Relaxed structures from a DFT study of these cases:
- an In vacancy with added H near the interface of amorphous Al2O3 on amorphous In3GaZn2O8
- an In vacancy near the interface of amorphous Al2O3 on amorphous In3GaZn2O8

They can include metastable forms and reference structures, such as a clean host or a free molecule. Learned potentials proposed many of the starting structures, and made any amorphous part.

A periodic cell (Al52Ga10In29O158Zn20, charge +2, net moment 1 μB), relaxed in r2SCAN:
269
Lattice="11 0 0 0 11 0 0 0 26.1985" pbc="T T T"
O 7.527 9.465 0.24
O 0.351 10.127 0.199
In 8.298 3.509 0.321
In 2.526 3.769 0.599
O 5.583 7.111 0.622
Zn 3.566 0.401 0.776
Zn 6.929 0.213 0.881
O 9.232 5.195 1.004
Ga 5.725 5.222 1.062
In 3.502 7.468 1.094
In 9.387 9.168 1.091
O 5.955 3.184 1.181
O 1.352 7.778 1.19
O 3.841 5.226 1.408
In 0.08 6.093 1.404
Zn 0.026 2.529 1.572
O 9.167 2.277 1.735
O 3.26 9.728 1.72
O 3.278 2.096 1.925
Zn 1.326 9.753 1.945
O 1.016 4.042 2.28
O 9.326 7.55 2.421
O 5.817 0.136 2.488
O 0.837 0.864 2.524
O 8.762 10.608 2.529
Zn 8.414 5.76 2.669
In 5.291 2.162 2.843
O 6.486 5.611 2.807
O 3.931 7.317 3.164
Ga 10.272 0.202 3.393
Zn 4.049 5.226 3.384
Ga 2.297 1.592 3.452
Zn 8.799 2.791 3.529
In 4.258 9.529 3.54
O 0.477 6.586 3.606
O 0.134 9.511 3.564
O 7.107 2.027 4.005
O 9.364 4.558 4.032
Ga 10.091 7.794 4.106
Zn 2.248 7.186 4.211
In 7.211 10.729 4.17
O 3.546 0.459 4.265
O 4.674 3.6 4.266
In 0.576 4.509 4.306
O 6.077 8.966 4.3
O 10.02 1.547 4.589
In 6.331 6.902 4.558
O 2.566 5.347 4.744
O 1.735 2.628 4.878
O 8.442 7.157 5.031
O 2.82 8.817 5.15
Zn 1.047 9.574 5.298
O 8.785 10.162 5.549
In 6.288 2.954 5.702
O 6.761 5.072 5.915
O 10.754 8.165 5.883
Zn 4.317 0.548 6.029
O 6.351 0.528 6.047
In 3.184 3.919 6.049
In 8.895 5.078 6.058
O 4.97 6.981 6.184
O 0.041 4.902 6.32
In 9.148 1.023 6.407
Zn 1.104 1.703 6.486
O 4.492 2.374 6.651
O 8.151 2.971 6.756
In 8.764 8.442 6.837
O 0.996 10.772 6.765
Zn 0.316 6.645 7.029
In 3.751 8.363 7.016
Zn 5.647 5.717 7.441
O 10.559 2.068 7.53
O 4.25 10.356 7.614
O 2.059 2.931 7.686
O 9.289 6.499 7.66
O 1.686 7.883 7.85
O 4.025 4.766 7.859
O 7.055 8.787 8.001
In 6.386 10.799 8.05
Ga 0.843 9.599 8.155
O 8.4 0.488 8.352
In 4.04 2.791 8.695
In 8.003 2.565 8.819
O 10.116 9.244 8.795
O 6.026 1.84 8.933
In 0.379 3.2 9.061
Zn 8.503 5.691 9.226
O 6.448 5.823 9.194
O 4.149 8.066 9.154
O 9.348 3.962 9.622
Zn 2.364 7.44 9.68
O 1.691 9.957 9.734
In 3.803 10.192 9.792
In 6.443 8.013 9.856
O 3.341 1.308 10.012
In 9.4 0.043 10.134
O 1.862 3.858 10.335
Ga 10.204 8.105 10.312
O 5.94 10.111 10.273
O 10.812 1.534 10.37
O 8.581 7.256 10.415
O 0.622 6.978 10.484
Zn 1.516 0.669 10.668
O 4.747 3.467 10.698
O 8.03 1.619 10.856
Zn 6.04 1.901 10.931
In 5.008 5.491 10.861
O 3.154 6.4 11.034
Ga 3.063 2.886 11.484
O 10.001 9.567 11.521
O 6.123 7.001 11.726
In 9.333 2.894 11.824
In 1.409 5.414 11.791
O 3.577 9.759 11.874
Zn 7.992 6.392 12.095
Zn 5.349 10.466 12.205
O 2.11 1.536 12.299
O 10.885 4.057 12.358
O 7.971 4.511 12.466
O 5.391 1.348 12.638
O 3.112 4.368 12.676
O 10.076 1.425 13.312
Ga 9.999 9.086 13.312
O 8.651 7.765 13.356
Ga 0.911 1.419 13.645
In 2.593 9.312 13.553
O 0.675 8.341 13.692
O 5.693 9.559 13.867
O 0.954 5.666 13.964
O 3.579 7.237 14.034
O 5.718 4.058 14.149
Al 0.006 4.213 14.098
Zn 4.072 5.135 14.088
Ga 5.861 2.193 14.166
Al 7.597 4.27 14.186
O 7.687 2.474 14.453
O 1.438 10.881 14.471
In 7.118 8.165 14.621
O 0.968 2.895 14.741
O 6.617 10.394 14.709
O 9.446 4.548 14.864
Al 0.735 7.071 14.922
O 9.527 9.983 14.851
In 9.137 1.115 15.2
O 7.326 5.798 15.293
O 3.07 9.268 15.633
O 5.228 1.557 15.838
O 10.192 7.238 15.805
Al 9.029 5.9 15.949
O 4.083 5.712 16
Al 3.676 7.588 15.974
O 5.62 7.625 16
O 1.953 6.823 16.142
Al 1.845 10.458 16.191
Al 6.115 0.071 16.314
Al 9.78 8.96 16.301
O 2.967 3.464 16.389
Al 5.813 5.789 16.44
Al 1.251 2.62 16.525
O 8.088 8.466 16.603
O 10.387 2.047 16.678
Al 2.385 5.124 16.699
O 7.795 0.408 16.759
O 2.027 1.068 16.845
Al 4.524 2.836 16.931
O 0.33 9.652 16.913
O 0.609 4.299 17.056
O 5.799 4.106 17.192
O 5.482 9.816 17.365
Al 9.808 3.52 17.481
O 8.884 5.074 17.479
Al 6.572 8.265 17.512
O 8.073 2.819 17.904
O 3.848 7.734 17.883
O 6.653 6.371 17.977
Al 7.293 4.379 18.149
O 2.616 10.206 18.182
Al 7.926 1.159 18.365
O 4.236 1.94 18.405
O 2.529 5.299 18.45
Al 4.111 9.384 18.394
Al 2.54 1.074 18.683
Al 0.853 9.59 18.658
O 1.43 2.54 18.773
Al 2.713 6.938 18.984
Al 1.112 4.348 19.105
O 6.479 0.537 19.184
O 1.331 7.971 19.167
O 10.21 3.463 19.26
O 6.836 8.531 19.253
O 10.16 9.068 19.267
O 9.351 0.825 19.363
O 0.028 5.723 19.492
O 0.824 0.178 19.551
Al 10.906 1.808 19.551
Al 7.221 6.79 19.707
Al 5.067 1.5 19.946
O 7.519 4.719 19.891
Al 10.672 7.422 19.933
Al 9.438 5.025 20.052
O 8.926 6.798 20.065
O 4.544 9.338 20.163
Al 6.389 9.961 20.34
Al 9.481 10.307 20.286
O 3.366 0.84 20.38
O 3.448 6.763 20.561
O 5.892 2.819 20.931
O 1.855 4.284 20.887
O 5.932 6.376 20.869
O 7.981 10.188 21.114
O 0.45 1.88 21.279
Al 6.101 4.626 21.32
Al 4.831 7.744 21.325
O 5.561 0.343 21.414
Al 0.958 0.168 21.471
Al 3.789 10.458 21.515
Al 2.949 5.473 21.643
O 0.161 7.411 21.645
O 2.078 9.808 21.563
O 9.779 4.657 21.749
O 10.425 10.371 21.748
O 6.185 8.755 21.974
Al 1.39 3.073 22.09
O 4.364 4.548 22.202
Al 6.431 1.686 22.273
Al 1.707 8.144 22.416
Al 0.158 5.755 22.582
O 3.638 8.284 22.592
O 8.123 2.147 22.692
Al 7.574 9.501 22.692
O 7.156 4.775 22.822
O 1.936 6.308 22.808
Al 8.713 3.873 22.921
O 2.781 2.372 22.975
O 0.704 4.055 23.32
O 3.963 10.888 23.337
O 0.994 0.402 23.451
Al 4.129 3.38 23.52
O 9.008 8.858 23.504
Al 10.475 9.988 23.457
O 7.029 10.986 23.648
O 5.573 2.356 23.692
Al 2.63 0.852 23.897
O 0.753 8.788 23.886
O 10.125 5.939 24.001
O 5.021 6.409 24.053
Al 8.353 1.237 24.25
Al 6.558 5.709 24.237
Al 4.13 7.859 24.217
Al 5.38 10.744 24.405
Al 9.301 7.364 24.494
O 9.797 0.292 24.576
O 9.281 3.479 24.566
O 7.582 7.055 24.842
O 5.37 9.038 24.834
Al 10.974 4.082 24.907
O 3.994 3.384 25.296
Al 0.476 0.707 25.366
O 2.809 8.031 25.356
O 2.299 0.746 25.581
Al 5.663 2.574 25.619
O 6.562 4.551 25.578
O 7.433 1.75 25.677
Al 1.018 8.438 25.653
O 0.363 2.456 25.819
Al 6.554 8.157 25.825
O 5.162 0.744 25.859
O 10.255 7.819 25.898
O 1.028 5.04 25.98

A periodic cell (Al52Ga10In29O158Zn20, charge +2, net moment 1 μB), relaxed in r2SCAN:
269
Lattice="11 0 0 0 11 0 0 0 26.1985" pbc="T T T"
O 0.353 10.127 0.205
In 8.303 3.504 0.315
O 7.534 9.459 0.257
In 2.535 3.775 0.604
O 5.586 7.115 0.617
Zn 6.893 0.203 0.85
Zn 3.557 0.387 0.769
O 9.24 5.191 0.999
Ga 5.737 5.229 1.052
In 3.51 7.471 1.099
In 9.399 9.167 1.105
O 5.961 3.185 1.169
O 1.36 7.781 1.19
O 3.855 5.226 1.415
In 0.087 6.095 1.403
Zn 0.043 2.51 1.566
O 9.183 2.264 1.711
O 3.279 9.721 1.736
O 3.296 2.082 1.918
Zn 1.341 9.753 1.948
O 1.038 4.024 2.281
O 9.393 7.533 2.429
O 5.836 0.113 2.493
O 0.853 0.855 2.531
O 8.818 10.574 2.582
Zn 8.438 5.754 2.672
In 5.314 2.142 2.819
O 6.506 5.623 2.795
O 3.979 7.308 3.166
Ga 2.319 1.582 3.446
Zn 4.123 5.223 3.391
Ga 10.319 0.182 3.452
Zn 8.857 2.788 3.51
O 0.542 6.571 3.614
O 0.206 9.506 3.606
In 4.298 9.528 3.554
O 7.157 2.019 3.944
O 9.409 4.56 4.02
Ga 10.158 7.787 4.12
Zn 2.301 7.177 4.213
In 7.261 10.735 4.176
O 3.548 0.445 4.284
O 4.702 3.568 4.25
In 0.62 4.498 4.304
O 6.116 8.972 4.331
O 10.044 1.558 4.602
In 6.388 6.918 4.563
O 2.64 5.35 4.788
O 1.768 2.615 4.879
O 8.502 7.178 5.042
O 2.924 8.758 5.183
Zn 1.156 9.545 5.325
In 6.353 2.911 5.649
O 8.807 10.215 5.617
O 6.825 5.049 5.775
O 10.825 8.168 5.892
Zn 4.309 0.576 6.05
O 6.337 0.582 5.997
In 3.198 3.884 6.04
In 8.956 5.08 6.053
O 0.094 4.894 6.311
O 5.109 6.917 6.289
In 9.185 1.101 6.459
Zn 1.228 1.644 6.512
O 4.548 2.453 6.674
O 8.191 3.012 6.761
O 1.263 10.717 6.808
In 8.846 8.466 6.855
Zn 0.397 6.635 7.043
In 3.81 8.283 7.072
Zn 5.821 5.524 7.374
O 10.701 1.892 7.584
O 9.375 6.51 7.647
O 4.309 10.323 7.579
O 2.13 2.991 7.679
O 1.755 7.842 7.888
O 7.123 8.808 8.023
In 6.43 10.829 7.995
O 4.203 4.857 8.209
Ga 0.932 9.559 8.179
O 8.352 0.633 8.358
In 4.002 2.722 8.736
O 10.171 9.288 8.773
O 5.932 1.77 8.929
In 7.773 2.82 8.854
O 6.831 4.893 8.917
In 0.388 3.126 9.068
Zn 8.66 5.673 9.225
O 4.242 8.06 9.204
O 9.453 3.92 9.652
In 3.911 10.221 9.75
O 1.782 9.826 9.8
Zn 2.396 7.581 9.868
In 6.461 8.216 9.913
O 3.258 1.203 9.986
In 9.325 0.122 10.099
In 4.874 5.365 10.266
Ga 10.197 8.152 10.303
O 5.981 10.253 10.257
O 10.817 1.49 10.436
O 1.852 3.786 10.359
O 8.58 7.275 10.355
O 0.615 7.045 10.582
Zn 1.484 0.587 10.666
O 4.673 3.348 10.761
Zn 5.967 1.685 10.924
O 7.961 1.687 10.855
O 3.154 6.272 11.07
O 6.108 6.699 11.23
O 9.93 9.615 11.496
Ga 3.02 2.848 11.554
In 9.316 2.913 11.8
In 1.356 5.382 11.776
O 3.377 9.37 11.78
Zn 7.886 6.366 12
O 2.123 1.423 12.329
O 10.911 3.978 12.393
O 8.047 4.549 12.508
O 4.556 8.99 12.61
O 5.272 1.421 12.717
O 2.968 4.285 12.79
Zn 5.413 10.607 13.007
O 8.414 7.855 13.237
O 10.025 1.412 13.336
Ga 9.858 9.085 13.271
Ga 0.864 1.401 13.638
In 2.398 9.219 13.614
O 0.505 8.305 13.706
Zn 4.075 5.298 13.943
O 0.893 5.661 13.979
O 3.489 7.266 14.016
O 5.705 4.197 14.137
Al 10.994 4.186 14.127
Ga 5.793 2.356 14.199
Al 7.612 4.322 14.198
O 7.63 2.522 14.462
O 1.368 10.851 14.487
O 6.346 10.286 14.637
In 7.161 8.382 14.734
O 0.955 2.86 14.754
O 9.388 9.942 14.846
O 9.448 4.521 14.931
Al 0.653 7.043 14.95
In 9.082 1.147 15.21
O 7.339 5.805 15.329
O 3.061 9.293 15.629
O 5.201 1.584 15.823
O 10.115 7.247 15.826
O 4.055 5.746 15.968
Al 9.005 5.879 15.999
Al 3.65 7.598 15.953
O 5.609 7.652 15.961
O 1.906 6.85 16.147
Al 6.091 0.054 16.22
Al 1.832 10.467 16.215
Al 9.748 8.977 16.33
O 2.942 3.476 16.404
Al 5.794 5.796 16.395
Al 1.234 2.627 16.542
O 7.75 0.42 16.738
O 10.36 2.04 16.69
Al 2.381 5.145 16.676
O 8.062 8.523 16.696
O 2.02 1.078 16.842
Al 4.494 2.842 16.942
O 0.302 9.666 16.911
O 0.579 4.305 17.055
O 5.765 4.118 17.177
O 5.467 9.842 17.361
Al 9.777 3.516 17.484
O 8.862 5.079 17.536
Al 6.514 8.266 17.537
O 8.035 2.82 17.896
O 3.839 7.756 17.87
O 6.607 6.383 17.967
Al 7.251 4.38 18.148
O 2.588 10.211 18.172
Al 7.887 1.155 18.353
O 4.214 1.945 18.414
O 2.51 5.315 18.431
Al 4.096 9.408 18.387
Al 2.519 1.083 18.688
Al 0.829 9.594 18.661
O 1.404 2.545 18.761
Al 2.701 6.952 18.968
Al 1.095 4.36 19.086
O 6.46 0.539 19.202
O 1.312 7.976 19.161
O 9.323 0.824 19.349
O 10.181 3.461 19.261
O 6.789 8.527 19.274
O 10.14 9.072 19.264
O 0.803 0.184 19.546
Al 10.878 1.811 19.545
O 0.01 5.726 19.49
Al 7.193 6.788 19.704
O 7.481 4.726 19.889
Al 10.65 7.423 19.93
Al 5.048 1.503 19.951
Al 9.414 5.028 20.034
O 8.901 6.801 20.053
O 4.516 9.352 20.163
Al 6.366 9.97 20.347
Al 9.458 10.313 20.282
O 3.34 0.845 20.384
O 3.434 6.771 20.547
O 5.872 2.824 20.932
O 1.847 4.284 20.87
O 5.914 6.382 20.88
O 7.962 10.185 21.115
O 0.434 1.885 21.272
Al 6.084 4.631 21.32
Al 4.813 7.752 21.319
O 5.537 0.35 21.424
Al 0.941 0.173 21.467
Al 3.767 10.461 21.516
Al 2.934 5.478 21.628
O 0.138 7.419 21.642
O 2.057 9.81 21.559
O 9.758 4.667 21.738
O 10.405 10.38 21.744
O 6.159 8.766 21.981
Al 1.38 3.078 22.077
O 4.346 4.555 22.2
Al 6.419 1.694 22.268
Al 1.69 8.145 22.411
Al 0.139 5.758 22.57
O 3.62 8.284 22.591
O 8.111 2.147 22.688
Al 7.561 9.498 22.692
O 7.143 4.774 22.82
O 1.918 6.309 22.791
Al 8.703 3.874 22.915
O 2.768 2.376 22.973
O 0.691 4.059 23.306
O 3.944 10.886 23.338
O 0.981 0.406 23.447
Al 4.116 3.385 23.517
O 8.999 8.858 23.502
Al 10.464 9.988 23.452
O 7.022 10.984 23.648
O 5.56 2.357 23.689
Al 2.615 0.858 23.894
O 0.744 8.791 23.886
O 10.122 5.942 24.001
O 5.015 6.413 24.056
Al 8.345 1.233 24.242
Al 6.553 5.715 24.232
Al 4.126 7.865 24.215
Al 5.368 10.747 24.393
Al 9.3 7.367 24.494
O 9.788 0.288 24.577
O 9.278 3.481 24.558
O 7.58 7.059 24.839
O 5.369 9.043 24.833
Al 10.973 4.084 24.901
O 3.99 3.388 25.294
Al 0.466 0.705 25.363
O 2.81 8.038 25.358
O 2.291 0.741 25.578
Al 5.662 2.581 25.61
O 6.564 4.554 25.571
O 7.425 1.751 25.668
Al 1.018 8.442 25.653
O 0.361 2.455 25.809
Al 6.556 8.161 25.822
O 5.157 0.742 25.856
O 10.255 7.822 25.9
O 1.031 5.037 25.98

A periodic cell (Al52Ga10In29O158Zn20, charge +3), relaxed in r2SCAN:
269
Lattice="11 0 0 0 11 0 0 0 26.1985" pbc="T T T"
O 7.532 9.488 0.248
O 0.334 10.081 0.21
In 8.256 3.547 0.342
In 2.553 3.772 0.65
O 5.555 7.155 0.644
Zn 6.916 0.242 0.825
Zn 3.582 0.369 0.774
O 9.21 5.187 1.073
Ga 5.724 5.267 1.073
In 3.479 7.476 1.119
In 9.401 9.155 1.054
O 5.956 3.214 1.17
O 1.328 7.752 1.178
O 3.843 5.239 1.444
In 0.083 6.058 1.404
Zn 0.07 2.434 1.625
O 9.191 2.319 1.723
O 3.262 9.705 1.743
O 3.276 2.066 1.931
Zn 1.326 9.732 1.962
O 1.025 3.998 2.294
O 5.837 0.16 2.448
O 9.409 7.537 2.388
O 8.832 10.614 2.514
O 0.851 0.805 2.581
Zn 8.426 5.785 2.744
In 5.301 2.168 2.818
O 6.496 5.637 2.81
O 3.927 7.301 3.198
Zn 4.071 5.225 3.435
Ga 10.292 0.122 3.508
Ga 2.317 1.568 3.484
Zn 8.84 2.788 3.527
O 0.537 6.538 3.616
O 0.199 9.462 3.626
In 4.251 9.505 3.574
O 7.136 2.042 3.967
O 9.402 4.543 4.06
Ga 10.17 7.764 4.083
In 7.234 10.748 4.109
O 3.571 0.437 4.285
O 4.677 3.576 4.261
In 0.61 4.474 4.334
Zn 2.281 7.16 4.292
O 6.113 8.986 4.252
O 10.051 1.57 4.588
In 6.335 6.936 4.56
O 2.598 5.318 4.838
O 1.743 2.601 4.911
O 8.494 7.136 4.969
O 2.841 8.805 5.207
Zn 1.079 9.553 5.394
O 8.879 10.204 5.445
In 6.3 2.961 5.656
O 6.796 5.08 5.849
O 10.79 8.112 5.898
Zn 4.351 0.52 6.039
O 6.401 0.547 6.013
In 3.154 3.874 6.144
In 8.925 5.062 6.083
O 4.97 6.977 6.171
In 9.135 1.057 6.393
O 0.071 4.898 6.359
Zn 1.093 1.66 6.534
O 4.527 2.374 6.641
In 8.828 8.441 6.726
O 8.114 2.999 6.772
O 0.971 10.736 6.882
Zn 0.344 6.624 7.101
In 3.776 8.335 7.084
Zn 5.735 5.687 7.359
O 10.503 2.165 7.5
O 4.282 10.343 7.633
O 2.114 2.826 7.746
O 9.257 6.487 7.698
O 7.088 8.774 7.741
O 1.7 7.848 7.904
O 4.154 4.705 8.023
In 6.43 10.785 7.999
O 8.43 0.479 8.338
Ga 0.874 9.544 8.257
In 4.051 2.58 8.692
In 8.037 2.549 8.828
O 10.13 9.227 8.874
O 6.059 1.802 8.958
In 0.401 3.162 9.072
O 4.284 7.972 9.183
Zn 8.518 5.674 9.288
O 6.402 5.906 9.262
In 6.489 8.021 9.575
O 9.335 3.954 9.697
Zn 2.184 7.642 9.891
O 1.835 9.741 9.852
In 4.012 10.088 9.91
O 3.396 1.121 10.027
In 4.402 5.432 10.004
O 6.138 10.029 10.114
In 9.369 0.042 10.158
O 10.9 1.419 10.27
O 1.865 3.855 10.363
Ga 10.085 8.094 10.383
O 8.399 7.277 10.499
Zn 1.576 0.574 10.596
O 0.425 6.919 10.61
O 4.64 3.436 10.677
O 8.037 1.63 10.874
Zn 6.001 1.84 10.934
O 3.061 6.471 11.113
Ga 3.041 2.853 11.548
O 9.951 9.579 11.558
In 9.252 2.925 11.909
In 1.398 5.383 11.854
O 3.844 9.757 12.039
Zn 8.147 6.396 12.23
O 2.121 1.406 12.27
O 10.843 4.035 12.427
O 7.955 4.58 12.555
O 5.409 1.375 12.679
O 5.974 7.493 12.843
O 2.905 4.147 12.853
Zn 5.307 10.485 12.951
O 4.757 6.882 13.133
O 10.07 1.374 13.27
Ga 9.999 9.124 13.341
O 8.679 7.792 13.423
In 2.475 9.473 13.492
Ga 0.892 1.465 13.592
O 0.686 8.376 13.698
O 3.965 7.676 13.885
O 0.921 5.708 14.008
Ga 5.962 2.189 14.193
Al 0.001 4.244 14.162
O 5.765 4.01 14.291
Al 7.612 4.3 14.277
Zn 3.925 4.572 14.307
O 7.789 2.48 14.395
O 1.386 10.943 14.5
In 7.098 8.313 14.642
O 6.3 10.249 14.567
O 0.944 2.888 14.744
O 9.492 9.996 14.876
O 9.452 4.563 14.967
Al 0.742 7.121 14.961
In 9.2 1.124 15.208
O 7.342 5.822 15.336
O 3.061 9.279 15.552
O 5.283 1.543 15.831
O 10.207 7.287 15.849
O 4.084 5.787 15.88
Al 9.023 5.97 16.005
Al 3.704 7.636 16.006
O 5.627 7.664 16.026
O 1.983 6.891 16.15
Al 6.146 0.003 16.189
Al 1.877 10.489 16.204
O 3.042 3.528 16.272
Al 9.779 8.998 16.346
Al 5.81 5.825 16.407
Al 1.269 2.641 16.518
O 8.088 8.492 16.627
O 7.801 0.407 16.705
O 10.416 2.063 16.695
Al 2.386 5.18 16.674
O 2.101 1.117 16.811
Al 4.57 2.841 16.909
O 0.348 9.702 16.899
O 0.656 4.339 16.996
O 5.784 4.154 17.187
Al 9.801 3.556 17.437
O 5.506 9.843 17.36
O 8.906 5.13 17.535
Al 6.573 8.278 17.534
O 8.064 2.858 17.84
O 3.859 7.774 17.887
O 6.646 6.393 17.981
Al 7.282 4.425 18.144
O 2.636 10.234 18.131
Al 7.915 1.185 18.309
O 4.25 1.999 18.397
O 2.556 5.322 18.426
Al 4.137 9.427 18.394
Al 0.866 9.622 18.64
Al 2.571 1.116 18.663
O 1.45 2.575 18.716
Al 2.719 6.965 18.978
Al 1.133 4.373 19.091
O 6.49 0.581 19.168
O 10.234 3.491 19.203
O 1.34 8.007 19.153
O 10.159 9.099 19.22
O 9.353 0.85 19.307
O 6.833 8.554 19.27
O 0.846 0.211 19.511
Al 10.912 1.831 19.5
O 0.053 5.757 19.456
Al 7.221 6.81 19.717
Al 5.094 1.556 19.94
O 7.519 4.753 19.885
Al 10.673 7.453 19.893
Al 9.445 5.042 19.989
O 8.94 6.822 20.038
O 4.544 9.38 20.161
Al 9.472 10.338 20.247
Al 6.39 10.011 20.329
O 3.377 0.887 20.351
O 3.441 6.79 20.561
O 5.902 2.865 20.942
O 1.851 4.302 20.878
O 5.934 6.412 20.888
O 7.983 10.229 21.095
O 0.46 1.901 21.233
Al 6.115 4.659 21.339
Al 4.828 7.78 21.336
Al 0.965 0.192 21.439
O 5.572 0.399 21.396
O 2.1 9.842 21.54
Al 3.806 10.524 21.486
Al 2.94 5.497 21.639
O 0.163 7.443 21.613
O 9.826 4.638 21.663
O 10.436 10.382 21.701
O 6.165 8.817 21.985
Al 1.367 3.094 22.08
O 4.351 4.584 22.215
Al 6.471 1.729 22.291
Al 1.711 8.182 22.404
Al 0.096 5.758 22.554
O 3.612 8.269 22.605
O 8.143 2.267 22.699
Al 7.56 9.579 22.683
O 7.17 4.847 22.837
O 1.868 6.311 22.783
O 2.757 2.403 22.989
Al 8.781 4.037 22.971
O 0.653 4.051 23.331
O 3.974 10.921 23.3
O 0.991 0.42 23.418
Al 10.459 10.013 23.417
Al 4.116 3.407 23.526
O 8.987 8.906 23.477
O 7.033 0.077 23.616
O 5.567 2.4 23.694
O 9.85 5.923 23.805
Al 2.628 0.855 23.877
O 0.741 8.811 23.863
O 4.989 6.432 24.083
Al 6.539 5.762 24.244
Al 4.12 7.895 24.235
Al 8.437 1.391 24.253
Al 9.235 7.395 24.439
Al 5.389 10.793 24.374
O 9.809 0.312 24.563
O 9.321 3.398 24.603
O 5.351 9.09 24.839
O 7.535 7.119 24.855
Al 0.049 3.862 24.956
O 3.977 3.398 25.307
Al 0.498 0.62 25.362
O 2.788 8.029 25.361
O 2.317 0.628 25.554
Al 5.653 2.595 25.61
O 6.567 4.606 25.587
Al 1 8.415 25.634
O 7.434 1.788 25.677
O 5.159 0.771 25.844
O 10.248 7.773 25.828
Al 6.521 8.206 25.844
O 0.422 2.341 25.867
O 0.987 4.963 25.977
